Relaxed crystal structures

PbHfO3 (R3c), relaxed in r2SCAN+rVV10:
{"group": "R3c", "cell": {"a": 5.82, "c": 14.337}, "sites": [["Pb", "6a", 0, 0, 0.283], ["Hf", "6a", 0, 0, 0.0137], ["O", "18b", 0.1296, 0.3474, 0.0839]]}

PbSnO3 (R3c), relaxed in r2SCAN+rVV10:
{"group": "R3c", "cell": {"a": 5.763, "c": 14.062}, "sites": [["Pb", "6a", 0, 0, 0.281], ["Sn", "6a", 0, 0, 0.017], ["O", "18b", 0.1221, 0.3468, 0.0908]]}

PbSnO3 (R-3), relaxed in r2SCAN+rVV10:
{"group": "R-3", "cell": {"a": 5.435, "c": 19.222}, "sites": [["Pb", "6c", 0, 0, 0.1163], ["Sn", "6c", 0, 0, 0.3342], ["O", "18f", 0.0015, 0.3646, 0.9415]]}

Pb2HfSnO6 (R3), relaxed in r2SCAN+rVV10:
{"group": "R3", "cell": {"a": 5.47, "c": 19.017}, "sites": [["Pb", "3a", 0, 0, 0.1163], ["Pb", "3a", 0, 0, 0.8812], ["Sn", "3a", 0, 0, 0.3333], ["Hf", "3a", 0, 0, 0.664], ["O", "9b", 0.0048, 0.3655, 0.9395], ["O", "9b", 1.0004, 0.6367, 0.0577]]}

Pb4HfSn3O12 (R3), relaxed in r2SCAN+rVV10:
{"group": "R3", "cell": {"a": 5.452, "c": 38.248}, "sites": [["Pb", "3a", 0, 0, 0.0585], ["Pb", "3a", 0, 0, 0.9411], ["Pb", "3a", 0, 0, 0.5587], ["Pb", "3a", 0, 0, 0.4422], ["Hf", "3a", 0, 0, 0.3325], ["Sn", "3a", 0, 0, 0.667], ["Sn", "3a", 0, 0, 0.1675], ["Sn", "3a", 0, 0, 0.8332], ["O", "9b", 0.9954, 0.6347, 0.9703], ["O", "9b", 0.9994, 0.3621, 0.0292], ["O", "9b", 0.9983, 0.6353, 0.4711], ["O", "9b", 0.0017, 0.3654, 0.5297]]}

Pb3HfSn2O9 (P-3), relaxed in r2SCAN+rVV10:
{"group": "P-3", "cell": {"a": 5.458, "c": 19.088}, "sites": [["Pb", "2c", 0, 0, 0.1166], ["Pb", "2d", "1/3", "2/3", 0.5506], ["Pb", "2d", "1/3", "2/3", 0.7855], ["Sn", "2d", "1/3", "2/3", 0.001], ["Sn", "2c", 0, 0, 0.3332], ["Hf", "2d", "1/3", "2/3", 0.3307], ["O", "6g", 0.0018, 0.3655, 0.9412], ["O", "6g", 0.6712, 0.6989, 0.2729], ["O", "6g", 0.6673, 0.9715, 0.3909]]}

PbGeO3 (R-3), relaxed in r2SCAN+rVV10:
{"group": "R-3", "cell": {"a": 5.007, "c": 20.741}, "sites": [["Pb", "6c", 0, 0, 0.1082], ["Ge", "6c", 0, 0, 0.3334], ["O", "18f", 0, 0.3759, 0.9494]]}

Pb10Hf3Sn7O30 (R3), relaxed in r2SCAN+rVV10:
{"group": "R3", "cell": {"a": 5.456, "c": 95.51}, "sites": [["Pb", "3a", 0, 0, 0.0235], ["Pb", "3a", 0, 0, 0.9765], ["Pb", "3a", 0, 0, 0.224], ["Pb", "3a", 0, 0, 0.1771], ["Pb", "3a", 0, 0, 0.4235], ["Pb", "3a", 0, 0, 0.377], ["Pb", "3a", 0, 0, 0.6236], ["Pb", "3a", 0, 0, 0.577], ["Pb", "3a", 0, 0, 0.8235], ["Pb", "3a", 0, 0, 0.7765], ["Hf", "3a", 0, 0, 0.1331], ["Hf", "3a", 0, 0, 0.3331], ["Hf", "3a", 0, 0, 0.8674], ["Sn", "3a", 0, 0, 0.0671], ["Sn", "3a", 0, 0, 0.2671], ["Sn", "3a", 0, 0, 0.4669], ["Sn", "3a", 0, 0, 0.5336], ["Sn", "3a", 0, 0, 0.6669], ["Sn", "3a", 0, 0, 0.7334], ["Sn", "3a", 0, 0, 0.9334], ["O", "9b", 0.9954, 0.6346, 0.9882], ["O", "9b", 0.9994, 0.3622, 0.0118], ["O", "9b", 0.0007, 0.6383, 0.1888], ["O", "9b", 0.0045, 0.3655, 0.2123], ["O", "9b", 0.9983, 0.6352, 0.3885], ["O", "9b", 0.0017, 0.3656, 0.412], ["O", "9b", 0.9982, 0.6345, 0.5885], ["O", "9b", 0.0018, 0.3655, 0.612], ["O", "9b", 0.9955, 0.6345, 0.7882], ["O", "9b", 0.9993, 0.3617, 0.8117]]}

Pb10Hf3Sn7O30 (R3), relaxed in r2SCAN+rVV10:
{"group": "R3", "cell": {"a": 5.776, "c": 70.718}, "sites": [["Pb", "3a", 0, 0, 0.0563], ["Pb", "3a", 0, 0, 0.1564], ["Pb", "3a", 0, 0, 0.2564], ["Pb", "3a", 0, 0, 0.3568], ["Pb", "3a", 0, 0, 0.4568], ["Pb", "3a", 0, 0, 0.5569], ["Pb", "3a", 0, 0, 0.6562], ["Pb", "3a", 0, 0, 0.7563], ["Pb", "3a", 0, 0, 0.8563], ["Pb", "3a", 0, 0, 0.9562], ["Hf", "3a", 0, 0, 0.0035], ["Hf", "3a", 0, 0, 0.1035], ["Hf", "3a", 0, 0, 0.2036], ["Sn", "3a", 0, 0, 0.3033], ["Sn", "3a", 0, 0, 0.4033], ["Sn", "3a", 0, 0, 0.5034], ["Sn", "3a", 0, 0, 0.6034], ["Sn", "3a", 0, 0, 0.7033], ["Sn", "3a", 0, 0, 0.8034], ["Sn", "3a", 0, 0, 0.9035], ["O", "9b", 0.8723, 0.6546, 0.0184], ["O", "9b", 0.3455, 0.1278, 0.1185], ["O", "9b", 0.8717, 0.6543, 0.2186], ["O", "9b", 0.3435, 0.1224, 0.318], ["O", "9b", 0.8775, 0.6566, 0.4181], ["O", "9b", 0.3434, 0.1227, 0.5182], ["O", "9b", 0.8793, 0.6538, 0.618], ["O", "9b", 0.3469, 0.1222, 0.718], ["O", "9b", 0.8778, 0.6531, 0.8181], ["O", "9b", 0.3477, 0.1238, 0.9182]]}
